Relaxed surfaces of RbYP4O12 (P21/c)

Miller indices refer to the conventional cell with roughly a = 10.5 Å, b = 9.0 Å, c = 12.9 Å, beta = 124.4°. A slab's termination, or an adsorbate's site, needn't be the most stable one. Unless it was free, the lattice is the bulk crystal's, which may come from another functional.

A (102) slab (144 O, 48 P, 12 Rb and 12 Y atoms), relaxed in r2SCAN with the first 92 atoms held:
216
Lattice="8.8822 0 0 0 29.7468 0 0 0 28.5872" pbc="T T F"
O 7.001 5.794 11.945
O 6.322 20.667 11.945
P 8.663 2.679 12.173
O 2.158 9.454 12.153
P 4.661 17.552 12.173
O 2.283 24.328 12.153
O 0.429 6.802 12.323
O 4.012 21.676 12.323
O 0.764 1.589 12.45
O 3.677 16.463 12.45
O 5.205 3.65 12.491
O 8.118 18.523 12.491
O 8.453 13.31 12.618
O 4.87 28.184 12.618
P 4.222 2.56 12.768
O 6.724 10.658 12.788
P 0.219 17.434 12.768
O 6.599 25.532 12.788
O 1.881 14.319 12.997
O 2.56 29.192 12.997
Rb 5.016 13.05 13.119
Rb 8.307 27.923 13.119
O 8.052 3.356 13.345
O 1.482 11.815 13.33
O 5.271 18.23 13.345
O 2.959 26.689 13.33
P 0.974 13.209 13.399
P 3.468 28.082 13.399
O 1.855 5.252 13.519
O 2.586 20.125 13.519
O 4.87 1.415 13.698
O 3.052 3.141 13.709
O 8.453 16.289 13.698
O 1.389 18.014 13.709
P 0.826 6.45 13.826
P 3.615 21.323 13.826
O 4.084 8.943 14.025
O 0.357 23.817 14.025
Y 6.462 4.96 14.112
P 7.359 10.335 14.09
Y 6.861 19.833 14.112
P 5.964 25.209 14.09
O 6.028 7.294 14.17
O 8.625 9.559 14.167
O 7.295 22.167 14.17
O 4.698 24.433 14.167
O 4.184 5.314 14.42
O 1.587 7.58 14.417
O 0.257 20.188 14.42
O 2.854 22.453 14.417
P 2.918 4.538 14.497
Y 2.021 9.914 14.476
P 1.523 19.411 14.497
Y 2.42 24.787 14.476
O 8.526 5.93 14.563
O 4.798 20.804 14.563
P 5.268 8.424 14.762
P 8.056 23.297 14.762
O 7.493 11.733 14.878
O 0.429 13.458 14.889
O 5.83 26.606 14.878
O 4.012 28.332 14.889
O 6.296 9.621 15.069
O 7.027 24.495 15.069
P 5.415 1.664 15.188
O 3.611 11.517 15.242
P 7.909 16.538 15.188
O 0.83 26.39 15.242
O 5.923 3.058 15.257
O 7.4 17.931 15.257
Rb 0.575 1.824 15.468
Rb 3.866 16.697 15.468
O 6.322 0.554 15.591
O 7.001 15.428 15.591
O 2.283 4.215 15.799
P 8.663 12.313 15.819
O 2.158 19.088 15.799
P 4.661 27.187 15.819
O 4.012 1.563 15.969
O 0.429 16.436 15.969
O 0.764 11.223 16.096
O 5.205 13.284 16.137
O 3.677 26.097 16.096
O 8.118 28.157 16.137
O 4.87 8.071 16.264
O 8.453 22.944 16.264
O 6.599 5.419 16.434
P 4.222 12.194 16.414
O 6.724 20.293 16.434
P 0.219 27.068 16.414
O 2.56 9.08 16.643
O 1.881 23.953 16.643
O 0.605 7.394 7.85
O 3.836 22.267 7.85
Rb 0.802 12.131 8.02
Rb 3.64 27.004 8.02
O 3.498 12.384 8.545
O 0.943 27.257 8.545
O 7.895 9.051 9.025
O 5.428 23.925 9.025
O 6.632 1.085 9.065
P 0.062 7.95 9.074
O 6.692 15.959 9.065
P 4.379 22.824 9.074
O 1.756 1.992 9.728
O 2.685 16.866 9.728
O 2.606 10.488 9.864
P 3.666 11.767 9.885
O 1.835 25.361 9.864
P 0.775 26.64 9.885
O 8.38 6.744 10.035
O 4.944 21.618 10.035
O 1.26 8.483 10.054
O 3.181 23.356 10.054
O 4.982 11.065 10.223
O 8.342 25.939 10.223
O 2.937 4.334 10.278
O 1.504 19.207 10.278
P 7.24 0.816 10.355
O 7.367 12.664 10.436
O 0.549 14.163 10.418
P 6.083 15.69 10.355
O 5.956 27.537 10.436
O 3.892 29.037 10.418
P 2.086 3.187 10.546
O 4.852 14.844 10.535
P 2.355 18.061 10.546
O 8.472 29.718 10.535
Y 7.028 10.347 10.614
Y 6.295 25.22 10.614
P 1.56 9.838 10.844
O 0.333 10.709 10.845
P 2.881 24.711 10.844
O 4.108 25.582 10.845
Y 1.775 0.02 10.964
O 3.192 12.689 11.02
Y 2.666 14.894 10.964
O 1.249 27.562 11.02
P 8.148 13.757 11.084
P 5.175 28.63 11.084
O 7.524 2.208 11.179
O 5.799 17.081 11.179
O 0.768 3.687 11.33
O 3.673 18.56 11.33
O 6.126 0.13 11.383
O 7.197 15.003 11.383
P 7.888 6.923 11.535
P 5.435 21.797 11.535
O 3.382 1.998 11.623
Rb 3.847 6.877 11.635
O 1.059 16.871 11.623
Rb 0.594 21.751 11.635
O 7.32 8.306 11.653
O 6.003 23.18 11.653
O 2.879 6.567 16.935
O 1.562 21.44 16.935
Rb 8.288 7.996 16.952
O 7.823 12.876 16.964
Rb 5.035 22.87 16.952
O 5.5 27.749 16.964
P 3.447 7.95 17.053
P 0.994 22.824 17.053
O 1.685 14.744 17.205
O 2.756 29.617 17.205
O 5.209 11.187 17.257
O 8.114 26.06 17.257
O 3.083 12.666 17.408
O 1.358 27.539 17.408
P 3.707 1.117 17.503
P 0.734 15.99 17.503
O 7.633 2.185 17.567
Y 6.216 14.853 17.623
O 5.69 17.058 17.567
Y 7.107 29.727 17.623
O 4.775 4.165 17.742
P 6.001 5.035 17.743
O 8.549 19.038 17.742
P 7.322 19.909 17.743
Y 2.587 4.526 17.973
P 6.528 11.686 18.041
Y 1.854 19.4 17.973
P 6.796 26.559 18.041
O 0.411 0.029 18.052
O 4.03 14.902 18.052
O 4.99 0.71 18.169
O 2.926 2.21 18.151
P 2.799 14.057 18.232
O 8.333 15.584 18.169
O 1.515 17.083 18.151
P 1.642 28.931 18.232
O 7.378 10.54 18.309
O 5.945 25.413 18.309
O 0.541 3.808 18.364
O 3.901 18.681 18.364
O 5.701 6.39 18.533
O 7.622 21.264 18.533
O 3.939 8.129 18.552
O 0.502 23.002 18.552
P 8.107 3.107 18.702
O 7.047 4.385 18.723
P 5.216 17.98 18.702
O 6.277 19.259 18.723
O 6.197 12.881 18.859
O 7.127 27.754 18.859
P 4.503 6.923 19.513
O 2.19 13.788 19.522
P 8.82 21.797 19.513
O 2.251 28.661 19.522
O 3.454 5.822 19.562
O 0.987 20.696 19.562
O 7.94 2.489 20.043
O 5.384 17.363 20.043
Rb 5.243 2.742 20.567
Rb 8.081 17.616 20.567
O 5.047 7.48 20.737
O 8.277 22.353 20.737

A (001) slab (48 O, 16 P, 4 Rb and 4 Y atoms), relaxed in r2SCAN with the first 30 atoms held:
72
Lattice="8.8822 0 0 0 10.301 0 0 0 28.4626" pbc="T T F"
O 0.764 0.834 11.944
P 4.222 1.855 11.898
O 8.052 2.803 12.156
Y 6.462 4.574 12.306
O 8.526 5.642 12.384
O 4.184 5.015 12.469
O 3.052 2.73 12.573
P 2.918 4.316 12.815
O 4.87 1.113 13.173
O 4.87 8.246 13.218
O 2.56 9.324 13.214
Rb 8.307 8.179 13.778
P 3.468 8.428 13.983
O 5.923 3.201 14.05
O 2.283 4.475 14.148
O 6.599 5.826 14.315
O 2.959 7.1 14.413
P 5.415 1.873 14.479
Rb 0.575 2.122 14.685
O 6.322 0.977 15.248
O 4.012 2.055 15.245
O 4.012 9.188 15.289
P 5.964 5.985 15.647
O 5.83 7.571 15.89
O 4.698 5.286 15.994
O 0.357 4.659 16.079
Y 2.42 5.727 16.157
O 0.83 7.498 16.306
O 8.118 9.467 16.518
P 4.661 8.446 16.564
O 2.964 2.635 8.925
O 6.644 9.444 8.985
O 1.797 0.262 9.215
Rb 3.215 5.449 9.185
P 2.13 1.656 9.606
O 0.423 5.561 9.924
O 0.804 2.393 10.152
P 7.296 9.638 10.268
O 7.553 0.952 10.525
O 8.565 8.943 10.673
O 3.996 8.318 10.827
O 3.367 0.95 10.996
Y 1.865 9.185 11.081
P 8.686 1.755 11.286
O 5.242 2.712 11.252
P 0.742 5.81 11.349
O 5.965 6.787 11.444
O 6.251 9.314 11.514
O 1.529 7.103 11.618
P 5.234 8.072 11.634
O 1.869 4.619 11.679
P 3.648 2.229 16.829
O 7.353 3.198 16.845
O 7.013 5.682 16.783
O 2.631 0.987 16.949
O 2.917 3.514 17.019
P 8.14 4.491 17.114
O 3.64 7.589 17.211
P 0.197 8.546 17.177
Y 7.017 1.116 17.382
O 5.515 9.351 17.467
O 4.886 1.983 17.635
O 0.317 1.358 17.789
O 1.329 9.349 17.937
P 1.587 0.663 18.195
O 8.078 7.908 18.311
O 8.459 4.74 18.539
P 6.752 8.645 18.857
O 7.086 10.039 19.247
Rb 5.667 4.852 19.278
O 2.239 0.857 19.478
O 5.918 7.666 19.538

A (012) slab (144 O, 48 P, 12 Rb and 12 Y atoms), relaxed in r2SCAN with the first 116 atoms held:
216
Lattice="10.301 0 0 3.0819 20.6502 0 0 0 31.5428" pbc="T T F"
O 7.72 17.737 12.23
O 5.826 2.007 12.415
O 4.637 10.178 12.416
O 7.804 10.155 12.378
O 2.216 12.224 12.479
O 1.028 6.783 12.603
O 9.892 11.508 12.595
O 11.351 15.394 12.65
O 3.888 15.917 12.605
Rb 8.179 0.263 12.824
O 3.523 6.561 12.754
O 9.422 8.285 12.789
O 5.286 4.498 12.89
P 2.257 5.828 13.01
O 0.977 2.721 13.077
P 11.008 8.293 13.065
P 5.985 3.232 13.237
P 8.565 11.289 13.224
O 7.571 3.471 13.377
P 8.446 4.821 13.361
O 7.525 5.996 13.415
O 7.669 12.462 13.423
O 5.714 8.188 13.591
O 5.858 14.654 13.599
O 5.812 17.179 13.637
P 4.936 15.829 13.653
P 4.818 9.361 13.79
P 7.398 17.418 13.777
P 2.375 12.357 13.949
O 12.405 17.929 13.937
P 11.126 14.822 14.004
O 8.097 16.152 14.124
O 3.961 12.365 14.225
Rb 5.204 20.387 14.19
O 9.86 14.089 14.26
O 9.495 4.733 14.409
O 2.032 5.256 14.364
O 3.49 9.142 14.419
O 12.355 13.867 14.411
O 11.167 8.426 14.535
O 5.579 10.495 14.636
O 8.746 10.472 14.598
O 7.557 18.643 14.599
O 5.663 2.913 14.784
O 3.168 2.674 14.906
O 11.978 11.445 14.892
O 9.467 1.823 15.085
Y 7.656 14.109 15.145
O 4.195 15.921 15.08
O 11.328 15.944 15.118
P 11.51 17.541 15.062
O 10.182 18.197 15.172
O 4.659 0.635 15.278
Y 0.965 3.441 15.349
P 4.434 2.098 15.426
P 4.837 11.703 15.402
O 7.498 0.344 15.715
Rb 4.57 5.779 15.674
O 5.885 12.665 15.828
Rb 8.813 7.23 15.868
P 8.546 1.306 16.141
P 8.949 10.911 16.117
Y 2.117 9.568 16.194
O 8.724 12.374 16.265
O 6.283 15.462 16.371
O 5.137 17.716 16.424
Y 8.809 19.55 16.397
O 3.916 11.186 16.458
P 4.955 16.119 16.481
O 12.27 17.738 16.463
O 10.215 10.335 16.636
O 1.405 1.564 16.651
O 7.72 10.096 16.759
O 4.637 2.537 16.945
O 7.804 2.514 16.907
O 8.908 15.016 16.944
O 2.216 4.583 17.007
O 9.892 3.867 17.124
O 3.888 8.277 17.133
O 4.11 19.792 17.131
O 11.351 7.753 17.179
O 9.422 0.644 17.317
O 6.605 19.57 17.283
Rb 11.261 13.273 17.353
O 8.368 17.507 17.419
P 5.339 18.838 17.538
P 0.707 0.652 17.594
O 4.059 15.73 17.605
P 8.565 3.648 17.753
P 9.067 16.241 17.766
O 10.652 16.48 17.906
P 11.528 17.83 17.89
O 10.607 19.005 17.943
O 7.669 4.821 17.951
O 5.714 0.547 18.12
O 5.858 7.014 18.128
P 4.936 8.188 18.181
O 5.812 9.538 18.165
P 4.818 1.72 18.319
P 7.398 9.777 18.305
P 2.375 4.716 18.477
P 11.126 7.181 18.533
O 2.104 10.288 18.466
O 8.097 8.511 18.653
Rb 5.204 12.746 18.719
O 3.961 4.725 18.754
O 9.86 6.448 18.789
O 3.49 1.501 18.947
O 2.054 6.226 18.94
O 12.577 17.742 18.938
O 5.114 18.265 18.893
O 0.866 0.785 19.064
O 8.746 2.832 19.127
O 7.557 11.002 19.128
O 5.579 2.854 19.165
O 8.745 15.923 19.313
O 12.483 19.757 7.739
O 7.863 2.333 8.036
O 0.952 2.578 8.02
P 1.88 2.478 9.118
O 2.798 3.984 9.09
P 12.545 19.953 9.172
O 2.941 1.443 9.289
Rb 1.238 6.501 9.349
P 7.943 1.794 9.381
O 9.354 5.079 9.496
O 9.229 0.815 9.684
O 5.144 3.142 9.712
P 4.183 4.235 9.699
O 3.834 19.751 9.673
O 6.778 1.033 9.99
O 4.368 5.635 10.076
O 5.6 10.538 10.127
O 11.751 19.073 10.12
O 3.116 10.299 10.389
O 2.941 16.37 10.352
O 1.157 2.792 10.547
O 8.315 2.936 10.496
P 8.43 4.529 10.496
O 5.346 15.319 10.522
O 9.568 9.584 10.617
O 9.595 17.21 10.648
Y 4.678 0.996 10.665
O 7.062 5.131 10.671
O 8.364 19.511 10.687
O 4.603 8.247 10.768
P 4.532 9.748 10.781
P 4.338 16.337 10.844
O 5.011 17.752 10.823
P 4.427 19.304 11.05
O 7.563 8.009 11.121
Y 11.467 10.864 11.058
Rb 8.276 14.939 11.291
P 8.979 18.364 11.422
O 5.609 20.121 11.426
Rb 5.177 12.776 11.521
P 8.57 8.974 11.575
Y 11.765 17.566 11.669
Y 5.786 6.605 11.844
O 3.251 2.504 11.851
P 1.874 3.081 11.942
O 2.028 4.701 11.876
O 9.168 4.705 11.957
O 3.339 19.094 12.067
O 1.51 9.17 12.181
O 10.001 18.721 12.492
O 6.463 14.938 19.051
O 1.572 3.839 19.362
O 2.825 14.566 19.475
O 4.215 8.305 19.585
P 11.509 9.928 19.601
Y 7.597 6.404 19.698
O 11.355 8.309 19.667
O 10.131 10.506 19.692
Y 4.7 16.093 19.874
Rb 8.206 0.233 20.022
P 4.813 4.035 19.967
O 10.856 13.538 20.116
P 7.486 15.296 20.121
Rb 8.189 18.72 20.252
O 5.82 5 20.422
Y 1.916 2.146 20.485
P 12.038 14.355 20.493
O 11.454 15.907 20.719
P 12.127 17.323 20.699
P 8.851 3.261 20.762
O 8.78 4.762 20.775
O 3.815 3.425 20.926
O 6.321 7.878 20.871
Y 8.705 12.013 20.877
O 8.101 14.149 20.856
O 6.87 16.45 20.895
P 4.953 8.48 21.047
O 5.068 10.073 21.047
O 1.925 10.217 20.995
O 11.119 18.341 21.02
O 10.267 2.711 21.153
O 3.223 17.289 21.191
O 7.783 2.471 21.416
O 4.714 14.587 21.422
O 9.015 7.374 21.467
O 6.605 11.977 21.553
P 9.199 8.774 21.844
O 8.239 9.868 21.831
O 4.154 12.194 21.858
O 2.33 13.909 21.87
O 4.029 7.93 22.047
Rb 1.844 6.508 22.193
P 5.44 11.216 22.162
O 10.442 11.567 22.254
P 11.503 10.531 22.425
P 3.92 13.706 22.371
O 10.585 9.025 22.453
O 2.13 10.431 23.523
O 5.52 10.676 23.507
O 3.982 13.902 23.804

A (012) slab (240 O, 80 P, 20 Rb and 20 Y atoms), relaxed in r2SCAN with the first 116 atoms held:
360
Lattice="10.301 0 0 3.0819 20.6502 0 0 0 40.6002" pbc="T T F"
O 7.72 10.096 16.759
O 4.637 2.537 16.945
O 7.804 2.514 16.907
O 8.908 15.016 16.944
O 2.216 4.583 17.007
O 9.892 3.867 17.124
O 3.888 8.277 17.133
O 4.11 19.792 17.131
O 11.351 7.753 17.179
O 9.422 0.644 17.317
O 6.605 19.57 17.283
Rb 11.261 13.273 17.353
O 8.368 17.507 17.419
P 5.339 18.838 17.538
P 0.707 0.652 17.594
O 4.059 15.73 17.605
P 8.565 3.648 17.753
P 9.067 16.241 17.766
O 10.652 16.48 17.906
P 11.528 17.83 17.89
O 10.607 19.005 17.943
O 7.669 4.821 17.951
O 5.714 0.547 18.12
O 5.858 7.014 18.128
P 4.936 8.188 18.181
O 5.812 9.538 18.165
P 4.818 1.72 18.319
P 7.398 9.777 18.305
P 2.375 4.716 18.477
P 11.126 7.181 18.533
O 2.104 10.288 18.466
O 8.097 8.511 18.653
Rb 5.204 12.746 18.719
O 3.961 4.725 18.754
O 9.86 6.448 18.789
O 3.49 1.501 18.947
O 2.054 6.226 18.94
O 12.577 17.742 18.938
O 5.114 18.265 18.893
O 0.866 0.785 19.064
O 8.746 2.832 19.127
O 7.557 11.002 19.128
O 5.579 2.854 19.165
O 8.745 15.923 19.313
O 1.677 3.804 19.421
O 6.25 15.683 19.435
O 4.195 8.28 19.609
O 11.328 8.303 19.647
P 11.51 9.9 19.59
O 2.248 14.832 19.614
Y 7.656 6.468 19.674
O 10.182 10.556 19.7
O 7.741 13.644 19.807
P 4.837 4.062 19.931
Y 4.047 16.45 19.877
P 7.516 15.107 19.955
O 10.58 13.353 20.244
Rb 7.652 18.788 20.203
O 5.885 5.024 20.356
Rb 11.895 20.239 20.397
P 8.949 3.27 20.645
Y 2.117 1.927 20.723
P 11.628 14.315 20.669
O 8.724 4.733 20.793
O 6.283 7.821 20.9
Y 8.809 11.909 20.926
O 3.916 3.545 20.987
P 4.955 8.478 21.01
O 1.969 10.097 20.991
O 5.137 10.075 20.953
O 10.215 2.694 21.165
O 4.487 14.574 21.179
O 7.72 2.455 21.288
O 10.886 15.523 21.436
O 8.908 7.375 21.472
O 7.719 15.546 21.474
O 5.298 17.592 21.536
O 1.05 0.112 21.707
O 3.888 0.636 21.662
O 4.11 12.151 21.66
O 2.673 16.876 21.653
O 6.605 11.929 21.811
O 2.203 13.653 21.846
Rb 0.96 5.632 21.882
O 8.368 9.866 21.947
O 4.059 8.089 22.134
P 5.339 11.197 22.067
P 3.789 13.661 22.123
P 9.067 8.601 22.295
P 11.647 16.657 22.281
O 10.652 8.839 22.435
P 11.528 10.19 22.419
O 10.607 11.364 22.472
O 10.751 17.83 22.48
O 8.796 13.557 22.649
P 4.936 0.547 22.71
O 5.812 1.897 22.694
O 8.94 20.023 22.657
P 7.398 2.136 22.834
P 7.9 14.73 22.848
O 2.104 2.648 22.995
P 5.457 17.726 23.006
P 3.907 20.19 23.062
O 8.097 0.87 23.182
Rb 5.204 5.105 23.247
O 7.043 17.734 23.283
O 12.942 19.458 23.318
O 5.114 10.624 23.421
O 2.276 10.101 23.467
O 6.572 14.511 23.476
O 5.136 19.235 23.469
O 3.947 13.794 23.593
O 7.557 3.361 23.657
O 11.828 15.841 23.655
O 8.661 15.864 23.693
O 8.745 8.282 23.841
Rb 9.37 3.913 6.707
O 12.695 19.817 7.657
O 1.031 2.464 7.821
O 7.782 2.198 7.959
P 1.951 2.441 8.944
O 2.838 3.807 8.987
P 12.675 19.964 9.1
O 2.894 1.31 9.214
P 7.871 1.664 9.32
O 9.262 4.813 9.306
O 9.232 0.823 9.597
O 5.122 2.954 9.726
O 3.928 19.877 9.681
O 6.763 0.817 9.896
P 4.035 3.911 10.035
O 11.866 19.057 9.993
O 5.438 10.531 10.115
O 2.965 10.07 10.243
O 4.264 5.331 10.317
O 1.089 2.717 10.369
O 8.11 2.823 10.428
P 8.34 4.421 10.375
O 3.074 16.55 10.387
O 5.471 15.488 10.533
Y 4.656 0.876 10.581
O 7.03 5.115 10.565
O 4.605 8.152 10.628
O 9.498 9.545 10.626
O 8.226 19.378 10.586
P 4.392 9.637 10.66
O 9.707 17.257 10.705
O 5.143 17.941 10.84
P 4.47 16.501 10.903
Y 11.409 10.696 11.082
P 4.508 19.435 11.073
O 7.47 8.016 11.159
Rb 8.386 14.934 11.329
O 3.307 3.085 11.36
Rb 5.148 12.812 11.448
P 9.028 18.419 11.405
O 5.65 20.313 11.473
P 8.484 8.983 11.587
P 1.76 3.229 11.679
O 1.612 4.794 11.726
Y 5.676 6.523 11.715
Y 11.823 17.677 11.677
O 9.1 4.539 11.833
O 3.396 19.235 12.072
O 4.329 10.014 12.332
O 7.747 10.223 12.341
O 2.227 12.226 12.322
O 7.853 17.679 12.315
O 1.384 9.154 12.441
O 10.04 19.017 12.37
O 5.58 1.89 12.489
O 9.826 11.604 12.49
Rb 8.506 0.697 12.566
O 3.325 6.504 12.64
O 11.161 15.574 12.611
O 4.096 16.234 12.552
O 11.085 6.763 12.728
O 9.297 8.368 12.85
O 1.267 2.557 12.898
O 5.224 4.441 12.867
P 2.054 5.811 12.907
P 5.886 3.162 13.223
P 8.392 4.688 13.241
P 10.828 8.232 13.241
P 8.52 11.342 13.172
O 7.474 3.338 13.272
O 7.505 5.884 13.342
O 7.627 12.524 13.37
O 5.575 8.11 13.504
O 5.912 14.735 13.561
P 4.648 9.27 13.668
P 5.094 15.96 13.705
P 2.358 12.394 13.81
O 5.934 17.276 13.76
P 7.561 17.481 13.837
P 11.063 14.87 13.925
O 12.325 17.901 13.948
O 3.928 12.405 14.126
O 1.938 5.124 14.229
O 12.349 13.928 14.16
O 9.846 14.071 14.222
O 9.443 4.543 14.295
O 8.158 16.189 14.273
Rb 5.175 20.385 14.283
O 3.403 9.021 14.463
O 5.451 10.453 14.485
O 8.738 10.561 14.562
O 7.666 18.731 14.622
O 10.947 8.348 14.713
O 11.938 11.488 14.739
O 5.638 2.908 14.795
O 3.151 2.649 14.907
O 4.21 15.966 15.023
O 9.491 1.816 15.089
O 11.341 15.889 15.122
P 11.482 17.497 15.1
Y 7.676 14.105 15.168
O 4.644 0.629 15.307
Y 0.961 3.415 15.324
P 4.794 11.663 15.288
O 10.145 18.1 15.269
P 4.422 2.091 15.437
Rb 4.446 5.887 15.482
O 7.508 0.345 15.702
O 5.865 12.607 15.708
Rb 8.69 7.012 15.905
P 8.55 1.305 16.134
P 8.925 10.94 16.104
Y 2.085 9.564 16.184
O 8.672 12.397 16.289
O 3.854 11.196 16.354
O 6.252 15.431 16.354
O 5.139 17.71 16.424
Y 8.837 19.578 16.404
P 4.949 16.125 16.484
O 12.285 17.708 16.471
O 10.217 10.412 16.607
O 1.411 1.562 16.655
O 4.753 16.815 23.945
O 6.248 7.966 23.993
O 4.18 0.67 24.129
P 1.215 2.252 24.117
O 1.025 0.668 24.176
O 10.213 2.947 24.246
O 2.31 7.181 24.246
Y 10.71 19.45 24.196
O 7.793 5.981 24.311
Y 4.079 8.814 24.416
P 7.54 7.437 24.496
P 7.915 17.073 24.467
Rb 7.774 11.365 24.696
O 10.6 5.771 24.892
O 8.957 18.033 24.898
Rb 12.019 12.491 25.118
P 12.043 16.286 25.163
O 6.32 0.277 25.331
P 1.37 6.714 25.312
Y 5.203 14.962 25.276
O 11.821 17.749 25.293
Y 8.789 4.272 25.432
P 4.983 0.881 25.501
O 5.124 2.489 25.479
O 6.974 16.562 25.511
O 1.954 2.411 25.577
O 3.013 15.728 25.693
O 10.827 15.47 25.805
O 4.527 6.89 25.861
O 5.518 10.03 25.888
O 7.727 7.817 26.039
O 11.881 20.297 25.978
O 11.014 7.925 26.115
O 2.761 9.356 26.137
O 8.307 2.189 26.327
O 7.022 13.834 26.305
Rb 4.071 18.643 26.317
O 6.619 4.307 26.378
O 4.116 4.45 26.441
O 4.226 13.254 26.372
O 2.236 5.972 26.474
O 4.14 0.476 26.653
P 5.402 3.507 26.675
P 8.903 0.896 26.763
O 0.229 1.101 26.841
P 3.806 5.983 26.79
P 1.069 2.417 26.895
P 1.516 9.108 26.932
O 10.553 3.642 27.039
O 10.89 10.267 27.096
O 8.838 5.854 27.23
O 8.96 12.493 27.258
O 8.991 15.04 27.329
P 7.944 7.035 27.428
P 5.637 10.146 27.359
P 8.073 13.69 27.359
P 10.578 15.215 27.378
P 4.11 12.567 27.694
O 11.241 13.937 27.733
O 4.897 15.82 27.702
O 7.168 10.009 27.75
O 5.38 11.615 27.873
O 2.068 2.144 28.048
O 5.304 2.804 27.989
O 2.839 11.874 27.961
Rb 7.959 17.681 28.035
O 6.639 6.773 28.11
O 10.885 16.487 28.111
O 4.78 9.223 28.159
O 9.507 20.011 28.23
O 8.612 0.699 28.285
O 3.936 6.151 28.278
O 8.718 8.154 28.259
O 1.835 8.364 28.268
O 5.85 19.793 28.528
O 7.364 13.839 28.767
Y 4.642 0.701 28.923
Y 10.789 11.854 28.885
O 4.552 13.583 28.875
P 4.404 15.149 28.921
P 7.981 9.394 29.014
O 3.596 18.714 29.127
Rb 1.016 5.566 29.153
O 2.857 15.293 29.24
P 10.518 20.609 29.195
Rb 8.079 3.443 29.272
O 8.995 10.362 29.442
Y 5.056 7.682 29.518
P 4.738 19.592 29.527
P 1.694 1.876 29.698
O 1.021 0.437 29.76
O 6.757 1.12 29.895
P 1.771 8.741 29.94
O 6.967 8.832 29.974
O 1.559 10.225 29.972
O 9.435 13.262 30.035
Y 11.809 17.502 30.019
O 11.321 19.65 30.015
O 0.692 2.889 30.067
O 3.09 1.827 30.213
P 8.124 13.957 30.225
O 8.355 15.555 30.172
O 5.075 15.661 30.231
O 12.2 13.047 30.283
O 3.199 8.307 30.357
O 11.027 7.847 30.485
P 12.43 14.467 30.565
O 7.68 19.97 30.607
O 9.701 17.561 30.705
O 11.342 15.424 30.874
O 5.318 19.151 30.919
O 7.232 17.554 31.003
O 7.203 13.565 31.295
P 8.594 16.713 31.281
O 3.269 17.067 31.386
P 6.872 19.064 31.5
O 3.326 14.571 31.614
P 4.212 15.936 31.656
O 8.683 16.179 32.641
O 5.133 15.914 32.779
O 6.852 19.211 32.943
Rb 7.094 14.465 33.894
